Relaxed structures: C2/c CaGa4O7(100) on Pbca PdSe2(001)

2 cells of CaGa4O7(100) on 3 of PdSe2(001), with [001] along [100]; the film is strained by +2.8% and −2.9% in the plane and +0.5% along its normal. The learned potential PET-MAD placed the film on the substrate, for up to three pairs of terminations. DFT then relaxed up to 6 Å on each side of the interface, with the rest of the substrate held and the rest of the film rigid, and the same atoms of each slab alone.

The interface (12 Ca, 48 Ga, 84 O, 36 Pd and 72 Se atoms), relaxed in r2SCAN+rVV10:
252
Lattice="5.7768 0 0 0 17.7028 0 0 0 53.76" pbc="T T F"
Se 3.528 2.279 6.889
Se 5.144 5.23 6.89
Se 3.528 8.18 6.889
Se 5.144 11.131 6.89
Se 3.528 14.081 6.889
Se 5.144 17.032 6.89
Pd 2.916 0.036 7.675
Pd 5.754 2.988 7.679
Pd 2.916 5.936 7.675
Pd 5.754 8.889 7.679
Pd 2.916 11.837 7.675
Pd 5.754 14.79 7.679
Se 0.643 0.716 8.334
Se 2.252 3.667 8.335
Se 0.643 6.617 8.334
Se 2.252 9.568 8.335
Se 0.643 12.518 8.334
Se 2.252 15.469 8.335
Se 3.531 0.692 10.701
Se 5.135 3.641 10.702
Se 3.531 6.592 10.701
Se 5.135 9.542 10.702
Se 3.531 12.493 10.701
Se 5.135 15.443 10.702
Pd 0 0 11.406
Pd 2.888 2.951 11.406
Pd 0 5.901 11.406
Pd 2.888 8.851 11.406
Pd 0 11.802 11.406
Pd 2.888 14.752 11.406
Se 0.646 2.25 12.127
Se 2.242 5.2 12.127
Se 0.646 8.151 12.127
Se 2.242 11.101 12.127
Se 0.646 14.052 12.127
Se 2.242 17.002 12.127
Se 3.534 2.25 14.556
Se 5.131 5.2 14.556
Se 3.534 8.151 14.556
Se 5.131 11.101 14.556
Se 3.534 14.052 14.556
Se 5.131 17.002 14.556
Pd 2.888 0 15.278
Pd 0 2.951 15.278
Pd 2.888 5.901 15.278
Pd 0 8.851 15.278
Pd 2.888 11.802 15.278
Pd 0 14.752 15.278
Se 0.646 0.701 16
Se 2.242 3.651 16
Se 0.646 6.602 16
Se 2.242 9.552 16
Se 0.646 12.502 16
Se 2.242 15.453 16
Se 3.534 0.701 18.429
Se 5.131 3.651 18.429
Se 3.534 6.602 18.429
Se 5.131 9.552 18.429
Se 3.534 12.502 18.429
Se 5.131 15.453 18.429
Pd 0 0 19.151
Pd 2.888 2.951 19.151
Pd 0 5.901 19.151
Pd 2.888 8.851 19.151
Pd 0 11.802 19.151
Pd 2.888 14.752 19.151
Se 0.646 2.25 19.872
Se 2.242 5.2 19.872
Se 0.646 8.151 19.872
Se 2.242 11.101 19.872
Se 0.646 14.052 19.872
Se 2.242 17.002 19.872
Se 3.534 2.25 22.301
Se 5.131 5.2 22.301
Se 3.534 8.151 22.301
Se 5.131 11.101 22.301
Se 3.534 14.052 22.301
Se 5.131 17.002 22.301
Pd 2.888 0 23.023
Pd 0 2.951 23.023
Pd 2.888 5.901 23.023
Pd 0 8.851 23.023
Pd 2.888 11.802 23.023
Pd 0 14.752 23.023
Se 0.643 0.702 23.75
Se 2.243 3.644 23.75
Se 0.644 6.597 23.743
Se 2.242 9.553 23.735
Se 0.65 12.502 23.727
Se 2.239 15.456 23.73
Se 3.536 12.467 26.049
Se 5.061 15.523 26.032
Se 3.598 6.636 26.112
Se 5.185 9.571 26.073
Se 3.493 0.765 26.231
Se 5.109 3.606 26.262
Pd 2.857 14.756 26.687
Pd 0.009 11.794 26.815
Pd 0.023 5.889 26.873
Pd 2.974 8.855 26.874
Pd 5.747 17.701 26.866
Pd 2.837 2.973 27.064
Se 0.726 8.154 27.443
Se 0.611 14.06 27.38
Se 2.261 5.27 27.546
Se 2.196 16.932 27.503
Se 2.249 11.134 27.657
Se 0.607 2.173 27.847
O 4.319 8.476 29.514
O 4.452 17.351 29.477
O 1.51 1.01 29.663
O 1.456 9.929 29.7
Ga 3.022 3.815 29.806
Ga 0.114 5.554 29.81
Ga 2.948 12.59 29.936
Ga 0.064 14.359 29.86
O 4.059 14.055 30.11
O 4.166 5.21 30.205
Ga 3.224 0.699 30.308
O 1.282 4.183 30.258
Ga 0.187 8.698 30.281
O 1.227 12.995 30.346
Ga 0.269 17.506 30.34
O 3.912 2.411 30.43
O 0.983 7.011 30.352
Ga 3.129 9.536 30.386
O 0.966 15.801 30.418
O 3.88 11.224 30.578
Ca 5.772 2.837 31.817
Ca 2.812 6.462 31.788
Ca 2.812 15.311 31.803
Ca 5.76 11.634 31.863
O 2.875 17.558 31.918
O 5.757 0.595 31.978
O 2.866 8.678 31.989
O 5.753 9.401 31.975
O 4.632 15.663 33.233
O 1.75 2.444 33.274
O 4.375 4.019 33.272
O 1.472 5.208 33.251
O 4.61 6.786 33.251
O 1.737 11.29 33.318
O 4.363 12.905 33.257
O 1.481 14.079 33.278
Ga 2.288 0.73 33.398
Ga 5.154 8.496 33.416
Ga 2.272 9.575 33.442
Ga 5.178 17.371 33.421
Ga 2.641 3.898 33.887
Ga 5.519 5.352 33.886
Ga 2.637 12.753 33.892
Ga 5.521 14.22 33.886
O 3.943 0.719 34.333
O 1.047 8.492 34.334
O 3.946 9.576 34.338
O 1.073 17.356 34.324
O 2.712 4.097 35.759
O 5.601 5.163 35.756
O 2.712 12.948 35.759
O 5.601 14.015 35.756
Ga 4.115 0.94 36.169
Ga 1.227 8.32 36.17
Ga 4.115 9.791 36.169
Ga 1.227 17.171 36.17
Ga 4.369 4.079 36.661
Ga 1.479 5.18 36.663
Ga 4.369 12.931 36.661
Ga 1.479 14.032 36.663
O 2.38 0.79 36.765
O 5.014 2.405 36.764
O 2.125 6.854 36.768
O 5.268 8.469 36.761
O 2.38 9.642 36.765
O 5.014 11.256 36.764
O 2.125 15.706 36.768
O 5.268 17.32 36.761
Ca 1.042 2.009 38.212
O 1.042 4.318 38.212
O 3.931 4.942 38.21
Ca 3.931 7.251 38.21
Ca 1.042 10.86 38.212
O 1.042 13.169 38.212
O 3.931 13.793 38.21
Ca 3.931 16.103 38.21
O 5.48 0.793 39.66
O 2.848 2.406 39.657
O 5.734 6.855 39.659
O 2.592 8.466 39.659
O 5.48 9.644 39.66
O 2.848 11.257 39.657
O 5.734 15.707 39.659
O 2.592 17.318 39.659
Ga 3.492 4.081 39.761
Ga 0.603 5.18 39.761
Ga 3.492 12.932 39.761
Ga 0.603 14.032 39.761
Ga 3.744 0.938 40.252
Ga 0.856 8.322 40.254
Ga 3.744 9.789 40.252
Ga 0.856 17.174 40.254
O 5.149 4.094 40.666
O 2.26 5.166 40.663
O 5.149 12.945 40.666
O 2.26 14.018 40.663
O 3.871 0.738 42.115
O 0.982 8.522 42.118
O 3.871 9.589 42.115
O 0.982 17.374 42.118
Ga 5.196 3.922 42.535
Ga 2.308 5.339 42.534
Ga 5.196 12.774 42.535
Ga 2.308 14.191 42.534
Ga 5.559 0.751 43.056
O 3.456 4.007 43.148
O 0.569 5.253 43.15
Ga 2.672 8.511 43.057
Ga 5.559 9.603 43.056
O 3.456 12.859 43.148
O 0.569 14.105 43.15
Ga 2.672 17.362 43.057
O 0.3 2.48 43.185
O 3.19 6.782 43.182
O 0.3 11.331 43.185
O 3.19 15.633 43.182
O 1.922 0.484 44.475
O 4.81 8.777 44.474
O 1.922 9.336 44.475
O 4.81 17.628 44.474
Ca 2.142 2.667 44.569
Ca 5.03 6.594 44.571
Ca 2.142 11.519 44.569
Ca 5.03 15.445 44.571
O 3.941 2.335 46.042
O 1.056 6.924 46.037
O 3.941 11.186 46.042
O 1.056 15.776 46.037
O 0.918 4.061 46.091
O 3.808 5.197 46.089
O 0.918 12.912 46.091
O 3.808 14.049 46.089
Ga 4.684 0.605 46.232
Ga 4.934 3.756 46.243
Ga 2.047 5.501 46.239
Ga 1.796 8.655 46.233
Ga 4.684 9.457 46.232
Ga 4.934 12.607 46.243
Ga 2.047 14.353 46.239
Ga 1.796 17.506 46.233
O 0.553 0.937 46.88
O 3.443 8.319 46.876
O 0.553 9.788 46.88
O 3.443 17.171 46.876

The strained slab of C2/c CaGa4O7(100) alone (12 Ca, 48 Ga and 84 O atoms), relaxed in r2SCAN+rVV10:
144
Lattice="5.7768 0 0 0 17.7028 0 0 0 30.72" pbc="T T F"
O 1.482 0.911 6.689
O 4.371 8.295 6.689
O 1.483 9.763 6.689
O 4.371 17.146 6.689
Ga 3.125 0.571 7.345
Ga 0.237 8.635 7.345
Ga 3.125 9.422 7.345
Ga 0.237 17.486 7.345
Ga 2.84 3.712 7.381
Ga 5.728 5.494 7.381
Ga 2.84 12.563 7.381
Ga 5.728 14.346 7.381
O 3.858 2.305 7.545
O 1.079 4.04 7.465
O 3.968 5.167 7.464
O 0.971 6.901 7.543
O 3.858 11.156 7.545
O 1.079 12.891 7.465
O 3.967 14.018 7.464
O 0.97 15.753 7.543
Ca 5.66 2.647 8.999
Ca 2.771 6.559 8.999
Ca 5.66 11.498 9
Ca 2.771 15.41 8.999
O 0.091 0.466 9.095
O 2.979 8.739 9.094
O 0.09 9.318 9.095
O 2.978 17.591 9.094
O 1.732 2.448 10.366
O 4.347 3.99 10.394
O 1.46 5.214 10.393
O 4.622 6.756 10.362
O 1.732 11.299 10.365
O 4.347 12.841 10.394
O 1.46 14.066 10.393
O 4.622 15.608 10.362
Ga 2.231 0.715 10.515
Ga 5.12 8.49 10.516
Ga 2.231 9.566 10.515
Ga 5.12 17.341 10.515
Ga 2.611 3.887 11.024
Ga 5.5 5.317 11.022
Ga 2.611 12.738 11.024
Ga 5.5 14.169 11.022
O 3.915 0.715 11.455
O 1.028 8.488 11.456
O 3.915 9.566 11.455
O 1.028 17.34 11.456
O 2.679 4.069 12.886
O 5.568 5.136 12.883
O 2.679 12.92 12.886
O 5.568 13.987 12.883
Ga 4.081 0.912 13.296
Ga 1.194 8.292 13.296
Ga 4.081 9.763 13.296
Ga 1.194 17.143 13.296
Ga 4.336 4.051 13.788
Ga 1.445 5.152 13.789
Ga 4.336 12.903 13.788
Ga 1.445 14.004 13.789
O 2.347 0.762 13.891
O 4.981 2.377 13.891
O 2.092 6.827 13.894
O 5.235 8.441 13.888
O 2.347 9.614 13.891
O 4.981 11.228 13.891
O 2.092 15.678 13.894
O 5.235 17.292 13.888
Ca 1.009 1.981 15.339
O 1.009 4.29 15.339
O 3.898 4.914 15.337
Ca 3.898 7.223 15.337
Ca 1.009 10.832 15.339
O 1.009 13.141 15.339
O 3.898 13.765 15.337
Ca 3.898 16.075 15.337
O 5.446 0.765 16.787
O 2.815 2.378 16.784
O 5.7 6.827 16.786
O 2.559 8.438 16.786
O 5.446 9.617 16.787
O 2.815 11.229 16.784
O 5.7 15.679 16.786
O 2.559 17.29 16.786
Ga 3.459 4.053 16.888
Ga 0.57 5.152 16.888
Ga 3.459 12.905 16.888
Ga 0.57 14.004 16.888
Ga 3.71 0.91 17.379
Ga 0.823 8.294 17.381
Ga 3.71 9.761 17.379
Ga 0.823 17.146 17.381
O 5.115 4.066 17.792
O 2.226 5.138 17.79
O 5.115 12.917 17.792
O 2.226 13.99 17.79
O 3.838 0.71 19.242
O 0.949 8.495 19.245
O 3.838 9.561 19.242
O 0.949 17.346 19.245
Ga 5.163 3.894 19.662
Ga 2.275 5.311 19.661
Ga 5.163 12.746 19.662
Ga 2.275 14.163 19.661
Ga 5.526 0.723 20.183
Ga 2.639 8.483 20.184
Ga 5.526 9.575 20.183
Ga 2.639 17.334 20.184
O 0.267 2.452 20.312
O 3.423 3.979 20.275
O 0.535 5.225 20.277
O 3.156 6.754 20.309
O 0.267 11.303 20.312
O 3.423 12.831 20.275
O 0.535 14.077 20.277
O 3.156 15.605 20.309
O 1.888 0.456 21.602
O 4.777 8.749 21.601
O 1.888 9.308 21.602
O 4.777 17.6 21.601
Ca 2.108 2.639 21.696
Ca 4.996 6.566 21.698
Ca 2.108 11.491 21.696
Ca 4.996 15.417 21.698
O 3.908 2.307 23.169
O 0.885 4.033 23.218
O 3.774 5.17 23.216
O 1.023 6.896 23.164
O 3.908 11.159 23.169
O 0.885 12.884 23.218
O 3.774 14.021 23.216
O 1.023 15.748 23.164
Ga 4.651 0.577 23.358
Ga 4.901 3.728 23.37
Ga 2.013 5.473 23.365
Ga 1.763 8.627 23.36
Ga 4.651 9.429 23.358
Ga 4.901 12.579 23.37
Ga 2.013 14.325 23.365
Ga 1.763 17.479 23.36
O 0.52 0.909 24.006
O 3.409 8.291 24.003
O 0.52 9.76 24.006
O 3.409 17.143 24.003

The interface (12 Ca, 48 Ga, 84 O, 36 Pd and 72 Se atoms), relaxed in r2SCAN+rVV10:
252
Lattice="5.7768 0 0 0 17.7028 0 0 0 56" pbc="T T F"
Se 3.528 2.279 7.595
Se 5.144 5.23 7.595
Se 3.528 8.18 7.595
Se 5.144 11.131 7.595
Se 3.528 14.081 7.595
Se 5.144 17.032 7.595
Pd 2.916 0.036 8.38
Pd 5.754 2.988 8.385
Pd 2.916 5.936 8.38
Pd 5.754 8.889 8.385
Pd 2.916 11.837 8.38
Pd 5.754 14.79 8.385
Se 0.643 0.716 9.039
Se 2.252 3.667 9.04
Se 0.643 6.617 9.039
Se 2.252 9.568 9.04
Se 0.643 12.518 9.039
Se 2.252 15.469 9.04
Se 3.531 0.692 11.406
Se 5.135 3.641 11.407
Se 3.531 6.592 11.406
Se 5.135 9.542 11.407
Se 3.531 12.493 11.406
Se 5.135 15.443 11.407
Pd 0 0 12.111
Pd 2.888 2.951 12.111
Pd 0 5.901 12.111
Pd 2.888 8.851 12.111
Pd 0 11.802 12.111
Pd 2.888 14.752 12.111
Se 0.646 2.25 12.833
Se 2.242 5.2 12.833
Se 0.646 8.151 12.833
Se 2.242 11.101 12.833
Se 0.646 14.052 12.833
Se 2.242 17.002 12.833
Se 3.534 2.25 15.262
Se 5.131 5.2 15.262
Se 3.534 8.151 15.262
Se 5.131 11.101 15.262
Se 3.534 14.052 15.262
Se 5.131 17.002 15.262
Pd 2.888 0 15.983
Pd 0 2.951 15.983
Pd 2.888 5.901 15.983
Pd 0 8.851 15.983
Pd 2.888 11.802 15.983
Pd 0 14.752 15.983
Se 0.646 0.701 16.705
Se 2.242 3.651 16.705
Se 0.646 6.602 16.705
Se 2.242 9.552 16.705
Se 0.646 12.502 16.705
Se 2.242 15.453 16.705
Se 3.534 0.701 19.134
Se 5.131 3.651 19.134
Se 3.534 6.602 19.134
Se 5.131 9.552 19.134
Se 3.534 12.502 19.134
Se 5.131 15.453 19.134
Pd 0 0 19.856
Pd 2.888 2.951 19.856
Pd 0 5.901 19.856
Pd 2.888 8.851 19.856
Pd 0 11.802 19.856
Pd 2.888 14.752 19.856
Se 0.646 2.25 20.578
Se 2.242 5.2 20.578
Se 0.646 8.151 20.578
Se 2.242 11.101 20.578
Se 0.646 14.052 20.578
Se 2.242 17.002 20.578
Se 3.534 2.25 23.007
Se 5.131 5.2 23.007
Se 3.534 8.151 23.007
Se 5.131 11.101 23.007
Se 3.534 14.052 23.007
Se 5.131 17.002 23.007
Pd 2.888 0 23.728
Pd 0 2.951 23.728
Pd 2.888 5.901 23.728
Pd 0 8.851 23.728
Pd 2.888 11.802 23.728
Pd 0 14.752 23.728
Se 0.647 0.701 24.444
Se 2.244 3.651 24.445
Se 0.645 6.601 24.446
Se 2.242 9.552 24.445
Se 0.645 12.503 24.442
Se 2.244 15.452 24.449
Se 3.525 6.674 26.848
Se 3.536 12.533 26.779
Se 3.579 0.727 26.86
Se 5.166 3.646 26.857
Se 5.143 9.591 26.872
Se 5.17 15.536 26.856
Pd 2.891 14.822 27.429
Pd 2.896 2.955 27.515
Pd 5.764 5.958 27.486
Pd 0.018 11.841 27.522
Pd 0.044 0.057 27.619
Pd 2.878 8.907 27.56
Se 2.174 5.185 28.161
Se 0.704 14.081 28.228
Se 0.662 8.191 28.305
Se 2.252 11.171 28.28
Se 2.288 17.044 28.303
Se 0.687 2.291 28.368
O 4.472 3.954 30.196
O 4.518 12.714 30.195
Ca 3.886 6.18 30.382
Ca 3.782 14.904 30.445
O 2.59 1.384 30.93
O 4.864 16.991 30.906
O 4.906 8.245 30.982
O 2.514 10.246 31.123
O 2.228 7.386 31.25
Ga 3.364 2.939 31.284
Ga 3.392 11.766 31.329
O 2.178 16.2 31.3
Ga 0.121 4.044 31.493
Ga 0.146 12.876 31.51
Ga 3.324 17.627 31.682
O 5.526 5.766 31.842
Ga 0.516 7.415 31.841
Ga 3.345 8.791 31.756
Ga 0.449 16.208 31.845
O 5.445 14.562 31.919
O 1.951 4.016 32.022
O 1.996 12.94 31.994
O 4.899 2.745 32.399
O 4.939 11.572 32.425
O 0.699 7.869 33.631
O 3.549 8.704 33.637
O 0.652 16.718 33.621
O 3.521 17.572 33.586
Ga 2.008 4.436 33.937
Ga 2.024 13.311 33.94
Ga 4.884 2.935 34.227
Ga 4.901 11.788 34.247
O 2.9 5.914 34.524
Ga 2.314 7.618 34.545
O 2.896 14.796 34.525
Ga 2.281 16.493 34.516
O 0.288 4.321 34.592
Ga 5.162 8.718 34.599
O 0.313 13.167 34.607
Ga 5.119 17.575 34.587
O 3.116 3.144 34.656
O 3.128 12.012 34.651
O 5.685 1.521 34.993
O 5.688 10.373 35.021
Ca 1.846 1.884 36.109
Ca 4.735 5.493 36.107
O 4.735 7.802 36.108
O 1.846 8.426 36.11
Ca 1.846 10.736 36.109
Ca 4.735 14.344 36.107
O 4.735 16.654 36.108
O 1.846 17.277 36.11
O 3.652 1.487 37.554
O 0.507 3.1 37.558
O 3.396 4.278 37.556
O 0.761 5.889 37.556
O 3.652 10.338 37.554
O 0.507 11.951 37.558
O 3.396 13.129 37.556
O 0.761 14.74 37.556
Ga 1.407 7.564 37.658
Ga 4.296 8.663 37.658
Ga 1.407 16.415 37.658
Ga 4.296 17.514 37.658
Ga 4.548 2.955 38.149
Ga 4.548 11.806 38.149
Ga 1.66 4.422 38.151
Ga 1.66 13.273 38.151
O 3.063 7.578 38.56
O 0.175 8.65 38.563
O 3.063 16.429 38.56
O 0.175 17.502 38.563
O 4.675 3.155 40.013
O 1.786 4.222 40.015
O 4.675 12.006 40.013
O 1.786 13.073 40.015
Ga 0.301 -0.002 40.426
Ga 3.189 7.379 40.425
Ga 0.301 8.85 40.426
Ga 3.189 16.23 40.425
Ga 0.553 3.138 40.919
Ga 3.443 4.239 40.918
Ga 0.553 11.989 40.919
Ga 3.443 13.091 40.918
O 1.199 1.464 41.024
O 4.088 5.914 41.021
O 1.454 7.528 41.021
O 4.342 8.701 41.018
O 1.199 10.315 41.024
O 4.088 14.765 41.021
O 1.454 16.38 41.021
O 4.342 17.552 41.018
Ca 3.005 1.067 42.467
O 3.005 3.377 42.467
O 0.116 4 42.469
Ca 0.116 6.31 42.468
Ca 3.005 9.918 42.467
O 3.005 12.228 42.467
O 0.116 12.852 42.469
Ca 0.116 15.161 42.468
O 4.96 1.436 43.544
O 4.96 10.287 43.544
O 4.489 7.517 43.943
O 1.686 8.637 43.941
O 4.489 16.368 43.943
O 1.686 17.489 43.941
Ga 5.55 3.063 43.986
Ga 5.55 11.915 43.986
Ga 2.607 4.17 44.059
O 1.938 5.848 44.111
Ga 2.607 13.021 44.059
O 1.938 14.7 44.111
Ga 5.692 0.01 44.356
Ga 5.692 8.862 44.356
Ga 2.801 7.355 44.657
Ga 2.801 16.206 44.657
O 4.241 3.934 44.936
O 4.241 12.785 44.936
O 1.377 3.072 44.965
O 1.377 11.923 44.965
O 5.598 0.273 46.174
O 5.598 9.124 46.174
O 5.122 6.167 46.553
O 2.751 7.693 46.633
O 5.122 15.019 46.553
O 2.751 16.544 46.633
Ga 4.466 4.467 46.701
Ga 4.466 13.318 46.701
Ga 1.607 3.044 46.871
Ga 1.607 11.895 46.871
Ga 4.622 7.813 47.099
Ga 4.622 16.664 47.099
Ga 1.352 0.09 47.298
O 2.767 4.432 47.29
Ga 1.352 8.942 47.298
O 2.767 13.283 47.29
O 2.308 1.541 47.526
O 2.308 10.392 47.526
O 0.107 3.786 47.604
O 0.107 12.637 47.604
Ca 1.179 5.876 47.812
Ca 1.179 14.727 47.812
O 0.254 7.923 48.39
O 0.254 16.774 48.39

The strained slab of C2/c CaGa4O7(100) alone (12 Ca, 48 Ga and 84 O atoms), relaxed in r2SCAN+rVV10:
144
Lattice="5.7768 0 0 0 17.7028 0 0 0 32" pbc="T T F"
O 4.596 3.884 6.899
O 4.596 12.735 6.9
Ca 3.683 5.94 7.434
Ca 3.683 14.792 7.434
O 4.759 8.027 7.679
O 4.759 16.879 7.68
O 2.554 1.409 7.761
O 2.553 10.261 7.761
Ga 3.499 2.867 7.997
O 2.095 7.367 7.992
Ga 3.499 11.719 7.997
O 2.095 16.218 7.992
Ga 0.224 3.996 8.202
Ga 0.224 12.847 8.202
Ga 3.254 8.756 8.418
Ga 3.254 17.607 8.418
Ga 0.395 7.337 8.589
Ga 0.395 16.188 8.589
O 2.095 4.109 8.655
O 5.496 5.645 8.728
O 2.095 12.96 8.655
O 5.496 14.496 8.728
O 5.029 2.679 9.119
O 5.029 11.53 9.119
O 3.492 8.725 10.319
O 3.492 17.577 10.319
O 0.629 7.869 10.351
O 0.629 16.72 10.351
Ga 2.055 4.451 10.632
Ga 2.055 13.302 10.632
Ga 4.937 2.934 10.941
Ga 4.937 11.786 10.941
O 2.919 5.952 11.187
Ga 2.261 7.634 11.234
O 2.919 14.803 11.187
Ga 2.261 16.486 11.234
O 3.164 3.16 11.34
O 0.361 4.291 11.332
Ga 5.094 8.732 11.304
O 3.164 12.011 11.34
O 0.361 13.143 11.332
Ga 5.094 17.584 11.304
O 5.679 1.512 11.744
O 5.679 10.363 11.744
Ca 1.853 1.884 12.821
Ca 4.742 5.492 12.819
O 4.743 7.802 12.82
O 1.853 8.426 12.822
Ca 1.853 10.735 12.821
Ca 4.742 14.344 12.819
O 4.743 16.654 12.82
O 1.853 17.277 12.822
O 3.66 1.486 14.266
O 0.514 3.099 14.27
O 3.404 4.277 14.268
O 0.768 5.889 14.269
O 3.66 10.338 14.266
O 0.514 11.951 14.27
O 3.404 13.129 14.268
O 0.768 14.74 14.269
Ga 1.414 7.563 14.37
Ga 4.304 8.663 14.37
Ga 1.414 16.415 14.37
Ga 4.304 17.514 14.37
Ga 4.555 2.955 14.861
Ga 1.668 4.422 14.863
Ga 4.555 11.806 14.861
Ga 1.668 13.273 14.863
O 3.071 7.577 15.273
O 0.183 8.65 15.275
O 3.071 16.429 15.273
O 0.183 17.502 15.275
O 4.683 3.155 16.725
O 1.794 4.221 16.728
O 4.683 12.006 16.725
O 1.794 13.073 16.728
Ga 3.196 7.378 17.137
Ga 0.309 8.849 17.138
Ga 3.196 16.23 17.137
Ga 0.309 17.701 17.138
Ga 0.56 3.138 17.631
Ga 3.451 4.239 17.63
Ga 0.56 11.989 17.631
Ga 3.451 13.09 17.63
O 1.207 1.464 17.736
O 4.096 5.914 17.733
O 1.462 7.528 17.733
O 4.35 8.701 17.73
O 1.207 10.315 17.736
O 4.096 14.765 17.733
O 1.462 16.379 17.733
O 4.35 17.552 17.73
Ca 3.013 1.067 19.179
O 3.013 3.376 19.179
O 0.124 4 19.181
Ca 0.124 6.309 19.18
Ca 3.013 9.918 19.179
O 3.013 12.228 19.179
O 0.124 12.851 19.181
Ca 0.124 15.161 19.18
O 4.968 1.436 20.256
O 4.968 10.287 20.256
Ga 5.558 3.063 20.699
O 4.497 7.517 20.655
O 1.693 8.637 20.653
Ga 5.558 11.915 20.699
O 4.497 16.368 20.655
O 1.693 17.488 20.653
Ga 2.615 4.17 20.772
O 1.946 5.848 20.823
Ga 2.615 13.021 20.772
O 1.946 14.7 20.823
Ga 5.7 0.01 21.068
Ga 5.7 8.861 21.068
Ga 2.809 7.355 21.369
Ga 2.809 16.206 21.369
O 4.249 3.934 21.649
O 4.249 12.785 21.649
O 1.385 3.072 21.677
O 1.385 11.923 21.677
O 5.605 0.273 22.886
O 5.605 9.124 22.886
O 5.13 6.167 23.265
O 2.759 7.692 23.346
O 5.13 15.018 23.265
O 2.759 16.544 23.346
Ga 4.474 4.466 23.414
Ga 4.474 13.318 23.414
Ga 1.615 3.044 23.584
Ga 1.615 11.895 23.584
Ga 4.63 7.812 23.811
Ga 4.63 16.664 23.811
Ga 1.36 0.09 24.01
O 2.775 4.431 24.003
Ga 1.36 8.941 24.01
O 2.775 13.283 24.003
O 2.316 1.54 24.238
O 2.316 10.392 24.238
O 0.114 3.786 24.316
O 0.114 12.637 24.316
Ca 1.187 5.876 24.524
Ca 1.187 14.727 24.524
O 0.261 7.922 25.102
O 0.261 16.774 25.102
